Relaxed structures: BiGaO3/KNbO3 on KTaO3(001)

Each layer is strained to the substrate's lattice, and an alloy is one ordered cell. In a superlattice, the layers' middles were held while the interfaces relaxed.

A superlattice of the two layers (Bi11Ga11K13Nb13O72), relaxed in r2SCAN:
120
Lattice="5.643 0 0 0 5.643 0 0 0 46.7048" pbc="T T T"
O 4.192 1.404 0.203
O 4.362 4.139 0.211
O 0.393 0.056 1.89
Bi 5.237 2.684 1.855
O 2.714 3.017 1.932
Bi 2.551 5.308 1.891
O 4.141 1.352 3.411
O 4.571 4.018 3.576
Ga 5.557 0.088 3.749
Ga 2.777 2.802 3.835
O 1.762 4.495 3.985
O 1.309 1.545 4.142
Bi 5.519 3.166 5.599
Bi 2.582 0.265 5.679
O 3.319 2.739 5.682
O 5.259 5.459 5.652
O 1.155 1.652 7.189
O 1.667 4.473 7.189
Ga 0 0 7.532
Ga 2.821 2.821 7.532
O 3.976 1.17 7.876
O 4.488 3.991 7.876
O 0.504 0.147 9.416
Bi 5.601 2.569 9.416
O 2.317 2.969 9.416
Bi 2.864 5.391 9.416
O 3.976 1.17 10.955
O 4.488 3.991 10.955
Ga 0 0 11.299
Ga 2.821 2.821 11.299
O 1.155 1.652 11.642
O 1.667 4.473 11.642
Bi 2.779 0.252 13.182
O 3.326 2.674 13.182
Bi 0.042 3.074 13.182
O 5.139 5.496 13.182
O 1.099 1.67 14.735
O 1.595 4.444 14.714
Ga 5.64 5.635 15.04
Ga 2.849 2.858 15.064
O 3.888 1.147 15.338
O 4.342 4.127 15.456
O 0.414 0.217 16.91
O 2.382 2.842 16.937
Bi 3.004 5.464 16.885
Bi 0.18 2.499 17.001
O 4.034 1.162 18.485
O 4.424 3.947 18.736
Ga 0.012 0.036 18.848
Ga 2.858 2.745 18.836
O 1.079 1.679 18.983
O 1.403 4.271 19.06
Bi 0.135 3.195 20.454
K 2.826 0.061 20.726
O 2.91 2.754 20.781
O 5.489 5.508 20.796
O 1.365 4.159 22.649
O 1.395 1.365 22.709
Nb 2.845 2.92 22.711
Nb 5.631 0.132 22.767
O 4.21 1.374 22.811
O 4.209 4.197 22.805
K 0 2.824 24.741
O 2.772 2.825 24.742
O 0.029 5.622 24.734
K 2.81 5.628 24.744
O 1.4 1.437 26.742
O 4.228 1.438 26.711
Nb 2.813 2.701 26.712
O 1.405 4.262 26.748
O 4.227 4.263 26.723
Nb 5.64 5.523 26.741
O 5.633 0.012 28.722
O 2.824 2.829 28.725
K 5.639 2.793 28.73
K 2.82 5.616 28.73
Nb 0 0 30.711
O 1.411 1.411 30.711
O 4.232 1.411 30.711
Nb 2.821 2.821 30.711
O 1.411 4.232 30.711
O 4.232 4.232 30.711
O 0 0 32.71
K 2.822 0 32.71
K 0 2.822 32.71
O 2.821 2.822 32.71
Nb 0 0 34.709
O 1.411 1.411 34.709
O 4.232 1.411 34.709
Nb 2.821 2.821 34.709
O 1.411 4.232 34.709
O 4.232 4.232 34.709
O 0 0 36.708
K 2.821 0 36.708
K 0 2.821 36.708
O 2.822 2.821 36.708
O 1.41 1.454 38.696
O 4.227 1.454 38.707
Nb 2.819 2.72 38.65
O 1.417 4.264 38.701
O 4.221 4.264 38.711
Nb 0 5.535 38.746
O 0.013 0.009 40.686
K 2.816 0.012 40.69
O 2.798 2.825 40.694
K 5.64 2.815 40.692
Nb 2.816 2.927 42.593
O 1.412 1.385 42.726
O 4.221 1.388 42.67
O 1.408 4.197 42.718
O 4.226 4.202 42.657
Nb 5.629 0.11 42.784
K 2.819 0.006 44.673
O 2.905 2.819 44.677
K 5.607 2.869 44.688
O 5.565 5.631 44.684
Nb 2.713 2.752 46.538
O 1.362 1.481 46.586
Ga 5.603 5.605 46.641
O 1.579 4.351 46.659
